Relaxed structures: P21/m ZrTe3(001) on Cmcm CaPtO3(010)

4 cells of ZrTe3(001) on 4 of CaPtO3(010), with [010] along [10-1]; the film is strained by +3.5% and −5.0% in the plane and +0.7% along its normal. The learned potential PET-MAD placed the film on the substrate, for up to three pairs of terminations. DFT then relaxed up to 6 Å on each side of the interface, with the rest of the substrate held and the rest of the film rigid, and the same atoms of each slab alone.

The interface (40 Ca, 120 O, 40 Pt, 48 Te and 16 Zr atoms), relaxed in r2SCAN+rVV10:
264
Lattice="3.142 7.3569 0 -9.4261 7.3569 0 0 0 57.6" pbc="T T F"
Ca -1.577 1.84 7.019
Ca -7.861 9.197 7.019
Ca -4.719 9.197 7.019
Ca -1.577 9.197 7.019
O -4.711 3.954 7.849
O -1.569 3.954 7.849
O 1.573 3.954 7.849
O -4.711 11.311 7.849
O -7.854 7.08 7.85
O -4.712 7.08 7.85
O -1.57 7.08 7.85
O 1.572 7.08 7.85
O -0.005 1.839 8.408
O -6.289 9.195 8.408
O -3.147 9.195 8.408
O -0.005 9.195 8.408
Pt -3.139 3.727 9.127
Pt 0.003 3.727 9.127
Pt -6.283 7.309 9.127
Pt -3.141 7.309 9.127
Pt 0.001 7.309 9.127
Pt -6.281 11.084 9.127
Pt -3.139 11.084 9.127
Pt -6.283 14.666 9.127
O -6.284 5.518 9.935
O -3.142 5.518 9.935
O 0 5.518 9.935
O -6.284 12.874 9.935
O -1.569 3.386 10.41
O -7.854 7.649 10.412
O -4.712 7.649 10.412
O -1.57 7.649 10.412
O 1.572 7.649 10.412
O -7.853 10.742 10.41
O -4.711 10.742 10.41
O -1.569 10.742 10.41
Ca 0 1.838 11.571
Ca -4.712 5.518 11.611
Ca -1.57 5.518 11.611
Ca 1.572 5.518 11.611
Ca -6.284 9.195 11.571
Ca -3.142 9.195 11.571
Ca 0 9.195 11.571
Ca -4.712 12.875 11.611
O -3.142 4.026 12.787
O 0 4.026 12.787
O -6.284 7.009 12.787
O -3.142 7.009 12.787
O 0 7.009 12.787
O -6.284 11.383 12.787
O -3.142 11.383 12.787
O -6.284 14.366 12.787
O -1.571 1.839 13.24
O -7.855 9.196 13.24
O -4.713 9.196 13.24
O -1.571 9.196 13.24
Pt -4.713 3.678 14.058
Pt -1.571 3.679 14.058
Pt 1.571 3.678 14.058
Pt -7.855 7.357 14.058
Pt -4.713 7.357 14.058
Pt -1.571 7.357 14.058
Pt 1.571 7.357 14.058
Pt -4.713 11.035 14.058
O -4.713 5.518 14.875
O -1.571 5.518 14.875
O 1.571 5.518 14.875
O -4.713 12.875 14.875
O 0 0.347 15.328
O -3.142 3.331 15.328
O 0 3.331 15.328
O -6.284 7.704 15.328
O -3.142 7.704 15.328
O 0 7.704 15.328
O -6.284 10.688 15.328
O -3.142 10.688 15.328
Ca -1.571 1.839 16.508
Ca -6.284 5.518 16.532
Ca -3.142 5.518 16.532
Ca 0 5.518 16.532
Ca -7.855 9.196 16.508
Ca -4.713 9.196 16.508
Ca -1.571 9.196 16.508
Ca -6.284 12.875 16.532
O -4.713 4.026 17.711
O -1.571 4.026 17.711
O 1.571 4.026 17.711
O -7.855 7.009 17.711
O -4.713 7.009 17.711
O -1.571 7.009 17.711
O 1.571 7.009 17.711
O -4.713 11.383 17.711
O 0 1.839 18.164
O -6.284 9.196 18.164
O -3.142 9.196 18.164
O 0 9.196 18.164
Pt 0 0 18.982
Pt -3.142 3.678 18.982
Pt 0 3.679 18.982
Pt -6.284 7.357 18.982
Pt -3.142 7.357 18.982
Pt 0 7.357 18.982
Pt -6.284 11.035 18.982
Pt -3.142 11.035 18.982
O -6.284 5.518 19.8
O -3.142 5.518 19.8
O 0 5.518 19.8
O -6.284 12.875 19.8
O -1.571 3.331 20.253
O -7.855 7.704 20.253
O -4.713 7.704 20.253
O -1.571 7.704 20.253
O 1.571 7.704 20.253
O -7.855 10.688 20.253
O -4.713 10.688 20.253
O -1.571 10.688 20.253
Ca 0 1.839 21.433
Ca -6.284 9.196 21.433
Ca -3.142 9.196 21.433
Ca 0 9.196 21.433
Ca -4.713 5.518 21.456
Ca -1.571 5.518 21.456
Ca 1.571 5.518 21.456
Ca -4.713 12.875 21.456
O -3.142 4.026 22.636
O 0 4.026 22.636
O -6.284 7.009 22.636
O -3.142 7.009 22.636
O 0 7.009 22.636
O -6.284 11.383 22.636
O -3.142 11.383 22.636
O -6.284 14.366 22.636
O -1.571 1.839 23.089
O -7.855 9.196 23.089
O -4.713 9.196 23.089
O -1.571 9.196 23.089
Pt -4.713 3.678 23.907
Pt -1.571 3.679 23.907
Pt 1.571 3.678 23.907
Pt -7.855 7.357 23.907
Pt -4.713 7.357 23.907
Pt -1.571 7.357 23.907
Pt 1.571 7.357 23.907
Pt -4.713 11.035 23.907
O -4.713 5.518 24.724
O -1.571 5.518 24.724
O 1.571 5.518 24.724
O -4.713 12.875 24.724
O 0 0.347 25.177
O -3.142 3.331 25.177
O 0 3.331 25.177
O -6.284 7.704 25.177
O -3.142 7.704 25.177
O 0 7.704 25.177
O -6.284 10.688 25.177
O -3.142 10.688 25.177
Ca -1.575 1.842 26.341
Ca -7.85 9.193 26.342
Ca -6.284 5.517 26.393
Ca -3.143 5.518 26.392
Ca -0.001 5.518 26.387
Ca -4.708 9.194 26.358
Ca -1.576 9.198 26.358
Ca -6.283 12.873 26.387
O -4.718 3.997 27.55
O -1.581 3.994 27.532
O 1.572 3.989 27.522
O -7.845 7.041 27.533
O -1.578 7.042 27.54
O 1.571 7.045 27.522
O -4.706 11.35 27.541
O -4.709 7.038 27.55
O 0 1.839 28
O -6.284 9.191 28.018
O -3.142 9.196 28.035
O 0 9.201 28.017
Pt 0.001 0.041 28.794
Pt -3.149 3.645 28.821
Pt -0.001 3.637 28.793
Pt -6.277 7.389 28.822
Pt -3.142 7.386 28.832
Pt -0.003 7.395 28.803
Pt -6.28 10.998 28.804
Pt -3.142 11.006 28.833
O -0.018 5.514 29.512
O -6.264 12.878 29.515
O -6.263 5.522 29.586
O -3.165 5.513 29.584
O -1.566 3.37 30.043
O 1.575 7.645 30.034
O -7.86 7.665 30.044
O -7.86 10.747 30.035
O -4.712 7.64 30.067
O -1.559 7.62 30.059
O -1.571 10.75 30.067
O -4.724 10.772 30.06
Ca 1.571 5.518 30.948
Ca -1.553 5.451 31.003
Ca -4.731 12.944 31.009
Ca -4.713 5.513 31.096
Te -1.322 2.322 33.573
Te -5.304 7.829 33.639
Te -8.122 8.657 33.569
Te -0.999 10.508 33.633
Te -2.621 6.839 33.67
Te -3.68 11.498 33.663
Te 0.185 6.024 33.771
Te -6.486 12.312 33.767
Zr 0.758 3.591 35.333
Zr 2.37 7.386 35.333
Zr -3.149 9.171 35.336
Zr -4.722 5.488 35.352
Te -1.976 4.558 36.542
Te -7.47 6.422 36.542
Te -0.407 8.268 36.536
Te -5.898 10.07 36.536
Te 1.563 5.488 37.514
Te -3.922 7.33 37.538
Te -2.376 11.004 37.539
Te -0.007 1.81 37.555
Zr -2.757 2.733 38.729
Zr -1.186 6.411 38.729
Zr -6.685 8.251 38.729
Zr -5.114 11.929 38.729
Te -0.649 4.074 40.399
Te -6.148 5.913 40.399
Te 0.922 7.753 40.399
Te -4.577 9.592 40.399
Te -3.262 5.055 40.451
Te -8.761 6.894 40.451
Te -1.691 8.733 40.451
Te -7.189 10.572 40.451
Te -0.014 1.768 43.792
Te 1.558 5.446 43.792
Te -3.941 7.285 43.792
Te -2.37 10.964 43.792
Te -2.623 2.719 43.868
Te -1.052 6.397 43.868
Te -6.55 8.237 43.868
Te -4.979 11.915 43.868
Zr -0.513 4.064 45.535
Zr -6.012 5.904 45.535
Zr 1.058 7.743 45.535
Zr -4.441 9.582 45.535
Te -3.257 5.003 46.711
Te -8.755 6.843 46.711
Te -1.686 8.682 46.711
Te -7.184 10.521 46.711
Te -1.292 2.229 47.728
Te 0.279 5.907 47.728
Te -5.219 7.747 47.728
Te -3.648 11.425 47.728
Zr -4.043 3.16 48.923
Zr -2.472 6.838 48.923
Zr -7.971 8.678 48.923
Zr -6.4 12.356 48.923
Te 0.946 3.682 50.6
Te -1.951 4.474 50.591
Te -4.553 5.522 50.6
Te -7.45 6.314 50.591
Te 2.517 7.361 50.6
Te -0.38 8.153 50.591
Te -2.982 9.2 50.6
Te -5.879 9.992 50.591

The strained slab of P21/m ZrTe3(001) alone (48 Te and 16 Zr atoms), relaxed in r2SCAN+rVV10:
64
Lattice="3.142 7.3569 0 -9.4261 7.3569 0 0 0 30.24" pbc="T T F"
Te -1.288 2.366 6.65
Te -2.674 6.775 6.628
Te -5.215 7.883 6.65
Te -8.172 8.615 6.628
Te -1.103 10.454 6.628
Te -3.644 11.562 6.65
Te -6.601 12.293 6.628
Te 0.284 6.044 6.65
Zr 0.776 3.648 8.348
Zr -4.722 5.487 8.348
Zr 2.347 7.327 8.348
Zr -3.151 9.166 8.348
Te -1.976 4.57 9.524
Te -7.474 6.409 9.524
Te -0.405 8.248 9.524
Te -5.903 10.087 9.524
Te -0.006 1.808 10.545
Te 1.565 5.487 10.545
Te -3.934 7.326 10.545
Te -2.363 11.004 10.545
Zr -2.757 2.732 11.725
Zr -1.186 6.41 11.725
Zr -6.685 8.25 11.725
Zr -5.114 11.928 11.725
Te -0.649 4.073 13.396
Te -3.262 5.054 13.448
Te -6.148 5.912 13.396
Te -8.761 6.893 13.448
Te 0.922 7.752 13.396
Te -1.691 8.732 13.448
Te -4.577 9.591 13.396
Te -7.19 10.572 13.448
Te -0.014 1.767 16.789
Te 1.557 5.445 16.789
Te -3.941 7.284 16.789
Te -2.37 10.963 16.789
Te -2.623 2.718 16.865
Te -1.052 6.396 16.865
Te -6.551 8.236 16.865
Te -4.98 11.914 16.865
Zr -0.514 4.064 18.532
Zr -6.012 5.903 18.532
Zr 1.058 7.742 18.532
Zr -4.441 9.581 18.532
Te -3.257 5.002 19.708
Te -8.755 6.842 19.708
Te -1.686 8.681 19.708
Te -7.184 10.52 19.708
Te -1.292 2.228 20.724
Te 0.279 5.906 20.724
Te -5.22 7.746 20.724
Te -3.649 11.424 20.724
Zr -4.043 3.159 21.919
Zr -2.472 6.837 21.919
Zr -7.971 8.677 21.919
Zr -6.4 12.355 21.919
Te 0.945 3.681 23.597
Te -1.951 4.473 23.588
Te -4.553 5.521 23.597
Te -7.45 6.313 23.588
Te 2.517 7.36 23.597
Te -0.38 8.152 23.588
Te -2.982 9.199 23.597
Te -5.879 9.991 23.588

The interface (40 Ca, 120 O, 40 Pt, 48 Te and 16 Zr atoms), relaxed in r2SCAN+rVV10:
264
Lattice="3.142 7.3569 0 -9.4261 7.3569 0 0 0 57.6" pbc="T T F"
Ca -6.28 5.521 7.192
Ca -3.138 5.521 7.192
Ca 0.004 5.521 7.192
Ca -6.28 12.878 7.192
O -4.714 4.031 7.818
O -1.571 4.031 7.818
O 1.571 4.031 7.818
O -7.854 7.006 7.816
O -4.712 7.006 7.816
O -1.57 7.006 7.816
O 1.572 7.006 7.816
O -4.714 11.388 7.818
O -0.009 1.842 8.247
O -6.293 9.198 8.247
O -3.151 9.198 8.247
O -0.009 9.198 8.247
Pt 0.001 0.095 9.086
Pt -3.141 3.587 9.088
Pt 0.001 3.587 9.088
Pt -6.283 7.452 9.086
Pt -3.141 7.452 9.086
Pt 0.001 7.452 9.086
Pt -6.283 10.944 9.088
Pt -3.141 10.944 9.088
O -6.283 5.519 9.838
O -3.141 5.519 9.838
O 0.001 5.519 9.838
O -6.283 12.876 9.838
O -1.571 3.287 10.338
O -7.855 7.748 10.338
O -4.713 7.748 10.338
O -1.571 7.748 10.338
O 1.571 7.748 10.338
O -7.855 10.644 10.338
O -4.713 10.644 10.338
O -1.571 10.644 10.338
Ca -4.712 5.517 11.506
Ca -1.57 5.517 11.506
Ca 1.573 5.517 11.506
Ca -4.712 12.874 11.506
Ca 0 1.839 11.58
Ca -6.284 9.196 11.58
Ca -3.142 9.196 11.58
Ca 0 9.196 11.58
O -3.142 4.026 12.733
O 0 4.026 12.733
O -6.284 7.009 12.733
O -3.142 7.009 12.733
O 0 7.009 12.733
O -6.284 11.383 12.733
O -3.142 11.383 12.733
O -6.284 14.366 12.733
O -1.571 1.839 13.186
O -7.855 9.196 13.186
O -4.713 9.196 13.186
O -1.571 9.196 13.186
Pt -4.713 3.678 14.004
Pt -1.571 3.679 14.004
Pt 1.571 3.678 14.004
Pt -7.855 7.357 14.004
Pt -4.713 7.357 14.004
Pt -1.571 7.357 14.004
Pt 1.571 7.357 14.004
Pt -4.713 11.035 14.004
O -4.713 5.518 14.821
O -1.571 5.518 14.821
O 1.571 5.518 14.821
O -4.713 12.875 14.821
O 0 0.347 15.275
O -3.142 3.331 15.275
O 0 3.331 15.275
O -6.284 7.704 15.275
O -3.142 7.704 15.275
O 0 7.704 15.275
O -6.284 10.688 15.275
O -3.142 10.688 15.275
Ca -1.571 1.839 16.454
Ca -6.284 5.518 16.478
Ca -3.142 5.518 16.478
Ca 0 5.518 16.478
Ca -7.855 9.196 16.454
Ca -4.713 9.196 16.454
Ca -1.571 9.196 16.454
Ca -6.284 12.875 16.478
O -4.713 4.026 17.657
O -1.571 4.026 17.657
O 1.571 4.026 17.657
O -7.855 7.009 17.657
O -4.713 7.009 17.657
O -1.571 7.009 17.657
O 1.571 7.009 17.657
O -4.713 11.383 17.657
O 0 1.839 18.11
O -6.284 9.196 18.11
O -3.142 9.196 18.11
O 0 9.196 18.11
Pt 0 0 18.928
Pt -3.142 3.678 18.928
Pt 0 3.679 18.928
Pt -6.284 7.357 18.928
Pt -3.142 7.357 18.928
Pt 0 7.357 18.928
Pt -6.284 11.035 18.928
Pt -3.142 11.035 18.928
O -6.284 5.518 19.746
O -3.142 5.518 19.746
O 0 5.518 19.746
O -6.284 12.875 19.746
O -1.571 3.331 20.199
O -7.855 7.704 20.199
O -4.713 7.704 20.199
O -1.571 7.704 20.199
O 1.571 7.704 20.199
O -7.855 10.688 20.199
O -4.713 10.688 20.199
O -1.571 10.688 20.199
Ca 0 1.839 21.379
Ca -4.713 5.518 21.402
Ca -1.571 5.518 21.402
Ca 1.571 5.518 21.402
Ca -6.284 9.196 21.379
Ca -3.142 9.196 21.379
Ca 0 9.196 21.379
Ca -4.713 12.875 21.402
O -3.142 4.026 22.582
O 0 4.026 22.582
O -6.284 7.009 22.582
O -3.142 7.009 22.582
O 0 7.009 22.582
O -6.284 11.383 22.582
O -3.142 11.383 22.582
O -6.284 14.366 22.582
O -1.571 1.839 23.035
O -7.855 9.196 23.035
O -4.713 9.196 23.035
O -1.571 9.196 23.035
Pt -4.713 3.678 23.853
Pt -1.571 3.679 23.853
Pt 1.571 3.678 23.853
Pt -7.855 7.357 23.853
Pt -4.713 7.357 23.853
Pt -1.571 7.357 23.853
Pt 1.571 7.357 23.853
Pt -4.713 11.035 23.853
O -4.713 5.518 24.67
O -1.571 5.518 24.67
O 1.571 5.518 24.67
O -4.713 12.875 24.67
O 0 0.347 25.123
O -3.142 3.331 25.123
O 0 3.331 25.123
O -6.284 7.704 25.123
O -3.142 7.704 25.123
O 0 7.704 25.123
O -6.284 10.688 25.123
O -3.142 10.688 25.123
Ca -1.571 1.841 26.346
Ca -6.284 5.512 26.302
Ca -3.142 5.521 26.304
Ca -0.001 5.522 26.3
Ca -7.855 9.195 26.346
Ca -4.715 9.195 26.346
Ca -1.57 9.196 26.345
Ca -6.284 12.872 26.299
O -4.722 4.06 27.493
O -1.577 4.069 27.488
O 1.575 4.067 27.491
O -7.852 6.965 27.488
O -4.703 6.973 27.492
O -1.568 6.978 27.497
O 1.567 6.971 27.492
O -4.714 11.415 27.496
O 0.001 1.841 28
O -6.286 9.192 28.003
O -3.143 9.194 27.998
O 0.002 9.201 28.002
Pt -3.148 3.752 28.757
Pt -0.004 3.758 28.751
Pt -6.278 7.279 28.754
Pt -3.14 7.298 28.765
Pt -0.001 7.291 28.761
Pt -6.284 11.106 28.759
Pt -3.143 11.092 28.764
Pt -6.281 14.637 28.751
O -6.272 5.509 29.572
O -3.152 5.523 29.573
O -0.015 5.523 29.574
O -6.275 12.873 29.574
O -1.577 3.319 29.989
O -7.85 7.711 29.989
O -4.708 7.733 29.996
O -1.571 7.739 30.012
O 1.576 7.718 30.002
O -7.861 10.68 29.998
O -4.713 10.658 30.013
O -1.575 10.654 30
Ca 0.005 1.839 30.792
Ca -6.305 9.2 30.807
Ca 0.022 9.188 30.837
Ca -3.146 9.2 30.929
Te 0.322 6.184 33.387
Te -6.472 12.52 33.394
Te -4.103 3.331 33.506
Te -2.511 7 33.486
Te -5.191 8.026 33.548
Te -3.632 11.697 33.46
Te -1.311 2.513 33.606
Te -7.986 8.832 33.615
Zr 0.867 3.9 35.164
Zr -4.648 5.663 35.175
Zr 2.407 7.448 35.167
Zr -3.068 9.361 35.191
Te -1.901 4.77 36.373
Te -7.394 6.572 36.374
Te -0.329 8.417 36.38
Te -5.824 10.293 36.381
Te 0.071 1.994 37.349
Te 1.638 5.671 37.39
Te -3.872 7.51 37.375
Te -2.274 11.191 37.382
Zr -2.681 2.916 38.567
Zr -1.11 6.595 38.567
Zr -6.609 8.434 38.567
Zr -5.037 12.112 38.567
Te -0.573 4.258 40.237
Te -6.072 6.097 40.237
Te 0.998 7.936 40.237
Te -4.501 9.775 40.237
Te -3.186 5.238 40.29
Te -8.684 7.077 40.29
Te -1.615 8.917 40.29
Te -7.113 10.756 40.29
Te 0.063 1.951 43.63
Te 1.633 5.63 43.63
Te -3.865 7.469 43.63
Te -2.294 11.147 43.63
Te -2.547 2.902 43.707
Te -0.976 6.581 43.707
Te -6.474 8.42 43.707
Te -4.903 12.098 43.707
Zr -0.437 4.248 45.373
Zr -5.936 6.087 45.373
Zr 1.134 7.926 45.373
Zr -4.365 9.766 45.373
Te -3.181 5.187 46.549
Te -8.679 7.026 46.549
Te -1.61 8.865 46.549
Te -7.108 10.704 46.549
Te -1.216 2.412 47.566
Te 0.355 6.091 47.566
Te -5.143 7.93 47.566
Te -3.572 11.608 47.566
Zr -3.967 3.343 48.761
Zr -2.396 7.022 48.761
Zr -7.895 8.861 48.761
Zr -6.324 12.539 48.761
Te 1.022 3.866 50.438
Te -1.875 4.658 50.429
Te -4.477 5.705 50.438
Te -7.374 6.497 50.429
Te 2.593 7.544 50.438
Te -0.304 8.336 50.429
Te -2.906 9.383 50.438
Te -5.803 10.175 50.429

The interface (40 Ca, 120 O, 40 Pt, 48 Te and 16 Zr atoms), relaxed in r2SCAN+rVV10:
264
Lattice="3.142 7.3569 0 -9.4261 7.3569 0 0 0 60.48" pbc="T T F"
O -3.141 3.959 7.658
O 0.002 3.959 7.658
O -6.283 11.316 7.658
O -3.141 11.316 7.658
Pt -4.713 3.803 8.808
Pt -1.571 3.803 8.808
Pt 1.571 3.803 8.808
Pt -4.713 11.16 8.808
O -4.711 5.507 9.76
O -1.569 5.507 9.76
O 1.573 5.507 9.76
O -4.711 12.864 9.76
O -3.142 3.208 10.083
O 0.001 3.208 10.083
O -6.283 10.565 10.083
O -3.142 10.565 10.083
Ca -1.573 2.01 11.323
Ca -6.282 5.407 11.291
Ca -3.14 5.407 11.291
Ca 0.002 5.407 11.291
Ca -7.857 9.367 11.323
Ca -4.715 9.367 11.323
Ca -1.573 9.367 11.323
Ca -6.282 12.764 11.291
O -7.854 7.066 12.404
O -4.713 7.066 12.404
O -1.571 7.066 12.404
O 1.572 7.066 12.404
O -4.711 4.036 12.515
O -1.569 4.036 12.515
O 1.573 4.036 12.515
O -4.711 11.393 12.515
O -0.003 1.845 12.922
O -6.287 9.202 12.922
O -3.145 9.202 12.922
O -0.003 9.202 12.922
Pt 0 0.005 13.717
Pt -6.284 7.362 13.717
Pt -3.142 7.362 13.717
Pt 0 7.362 13.717
Pt -3.141 3.682 13.763
Pt 0.001 3.682 13.763
Pt -6.283 11.039 13.763
Pt -3.141 11.039 13.763
O -6.284 5.518 14.551
O -3.142 5.518 14.551
O 0 5.518 14.551
O -6.284 12.875 14.551
O -1.571 3.331 15.004
O -7.855 7.704 15.004
O -4.713 7.704 15.004
O -1.571 7.704 15.004
O 1.571 7.704 15.004
O -7.855 10.688 15.004
O -4.713 10.688 15.004
O -1.571 10.688 15.004
Ca 0 1.839 16.183
Ca -4.713 5.518 16.207
Ca -1.571 5.518 16.207
Ca 1.571 5.518 16.207
Ca -6.284 9.196 16.183
Ca -3.142 9.196 16.183
Ca 0 9.196 16.183
Ca -4.713 12.875 16.207
O -3.142 4.026 17.387
O 0 4.026 17.387
O -6.284 7.009 17.387
O -3.142 7.009 17.387
O 0 7.009 17.387
O -6.284 11.383 17.387
O -3.142 11.383 17.387
O -6.284 14.366 17.387
O -1.571 1.839 17.84
O -7.855 9.196 17.84
O -4.713 9.196 17.84
O -1.571 9.196 17.84
Pt -4.713 3.678 18.657
Pt -1.571 3.679 18.657
Pt 1.571 3.678 18.657
Pt -7.855 7.357 18.657
Pt -4.713 7.357 18.657
Pt -1.571 7.357 18.657
Pt 1.571 7.357 18.657
Pt -4.713 11.035 18.657
O -4.713 5.518 19.475
O -1.571 5.518 19.475
O 1.571 5.518 19.475
O -4.713 12.875 19.475
O 0 0.347 19.928
O -3.142 3.331 19.928
O 0 3.331 19.928
O -6.284 7.704 19.928
O -3.142 7.704 19.928
O 0 7.704 19.928
O -6.284 10.688 19.928
O -3.142 10.688 19.928
Ca -1.571 1.839 21.108
Ca -6.284 5.518 21.131
Ca -3.142 5.518 21.131
Ca 0 5.518 21.131
Ca -7.855 9.196 21.108
Ca -4.713 9.196 21.108
Ca -1.571 9.196 21.108
Ca -6.284 12.875 21.131
O -4.713 4.026 22.311
O -1.571 4.026 22.311
O 1.571 4.026 22.311
O -7.855 7.009 22.311
O -4.713 7.009 22.311
O -1.571 7.009 22.311
O 1.571 7.009 22.311
O -4.713 11.383 22.311
O 0 1.839 22.764
O -6.284 9.196 22.764
O -3.142 9.196 22.764
O 0 9.196 22.764
Pt 0 0 23.582
Pt -3.142 3.678 23.582
Pt 0 3.679 23.582
Pt -6.284 7.357 23.582
Pt -3.142 7.357 23.582
Pt 0 7.357 23.582
Pt -6.284 11.035 23.582
Pt -3.142 11.035 23.582
O -6.284 5.518 24.4
O -3.142 5.518 24.4
O 0 5.518 24.4
O -6.284 12.875 24.4
O -1.571 3.331 24.853
O -7.855 7.704 24.853
O -4.713 7.704 24.853
O -1.571 7.704 24.853
O 1.571 7.704 24.853
O -7.855 10.688 24.853
O -4.713 10.688 24.853
O -1.571 10.688 24.853
Ca 0 1.839 26.032
Ca -6.284 9.196 26.032
Ca -3.142 9.196 26.032
Ca 0 9.196 26.032
Ca -4.713 5.518 26.056
Ca -1.571 5.518 26.056
Ca 1.571 5.518 26.056
Ca -4.713 12.875 26.056
O -3.142 4.026 27.235
O 0 4.026 27.235
O -6.284 7.009 27.235
O -3.142 7.009 27.235
O 0 7.009 27.235
O -6.284 11.383 27.235
O -3.142 11.383 27.235
O -6.284 14.366 27.235
O -1.571 1.839 27.689
O -7.855 9.196 27.689
O -4.713 9.196 27.689
O -1.571 9.196 27.689
Pt -4.712 3.689 28.513
Pt -1.567 3.692 28.516
Pt 1.569 3.692 28.525
Pt -4.712 7.346 28.483
Pt -7.857 7.352 28.484
Pt -1.569 7.354 28.486
Pt 1.571 7.358 28.485
Pt -4.716 11.048 28.519
O -4.711 5.518 29.324
O -1.545 5.524 29.329
O 1.567 5.528 29.34
O -4.74 12.88 29.333
O 0.001 0.349 29.731
O -6.287 7.673 29.726
O -3.144 7.677 29.73
O 0.007 7.713 29.726
O -3.139 3.388 29.794
O 0.002 3.39 29.814
O -6.287 10.742 29.823
O -3.143 10.74 29.805
Ca -3.121 5.608 30.948
Ca -4.736 9.097 30.911
Ca -1.584 9.121 30.948
Ca -1.541 1.793 30.951
Ca -6.301 5.621 30.956
Ca 0.008 5.731 30.989
Ca -7.808 9.087 30.97
Ca -6.304 13.08 30.987
O -4.714 6.641 32.208
O -1.491 6.92 32.178
O -7.917 6.747 32.276
O 1.534 6.964 32.312
O 0.007 9.411 32.334
O 0.06 1.885 32.398
O -6.235 9.025 32.422
O -3.207 9.217 32.366
Pt -3.144 7.452 33.302
Pt -0.021 0.254 33.516
Pt -6.323 7.312 33.462
Pt 0.023 7.758 33.504
O -1.714 8.437 34.321
O 1.626 8.519 34.443
O -4.685 7.777 34.504
O -7.789 8.143 34.556
Te -3.59 5.547 35.084
Te -6.678 5.389 35.31
Te -6.294 13.411 35.711
Te -5.565 9.657 35.813
Te -1.921 3.491 35.872
Te 1.225 3.055 35.956
Te 0.134 6.731 35.975
Te -2.429 8.867 36.239
Zr -7.504 7.812 37.072
Zr -2.131 5.978 37.591
Zr -0.277 9.385 37.859
Zr -6.215 11.371 37.937
Te -4.854 6.825 38.614
Te -0.746 1.25 38.658
Te -3.328 10.52 38.717
Te 0.587 4.994 38.818
Te -5.11 13.367 39.681
Te -2.872 4.093 39.797
Te -6.878 9.408 39.794
Te -1.3 7.67 39.888
Zr -0.11 3.121 40.937
Zr -5.608 4.96 40.937
Zr 1.461 6.8 40.937
Zr -4.037 8.639 40.937
Te -2.218 1.78 42.607
Te -0.647 5.458 42.607
Te -6.145 7.298 42.607
Te -4.574 10.976 42.607
Te -3.533 6.317 42.66
Te -9.031 8.156 42.66
Te -1.961 9.995 42.66
Te -7.46 11.835 42.66
Te -2.853 4.086 46
Te -1.282 7.765 46
Te -6.781 9.604 46
Te -5.21 13.283 46
Te -0.244 3.135 46.077
Te -5.742 4.974 46.077
Te 1.327 6.814 46.077
Te -4.171 8.653 46.077
Zr -0.783 5.468 47.743
Zr -6.281 7.307 47.743
Zr 0.788 9.147 47.743
Zr -4.71 10.986 47.743
Te -3.538 6.368 48.919
Te -9.037 8.208 48.919
Te -1.967 10.047 48.919
Te -7.465 11.886 48.919
Te -1.575 3.625 49.936
Te -0.004 7.304 49.936
Te -5.503 9.143 49.936
Te -3.932 12.821 49.936
Zr -4.322 4.533 51.131
Zr -2.751 8.212 51.131
Zr -8.25 10.051 51.131
Zr -6.679 13.73 51.131
Te -0.916 1.38 52.799
Te 0.655 5.058 52.799
Te -2.242 5.85 52.809
Te -4.843 6.897 52.799
Te -7.74 7.689 52.809
Te -0.671 9.529 52.809
Te -3.272 10.576 52.799
Te -6.169 11.368 52.809
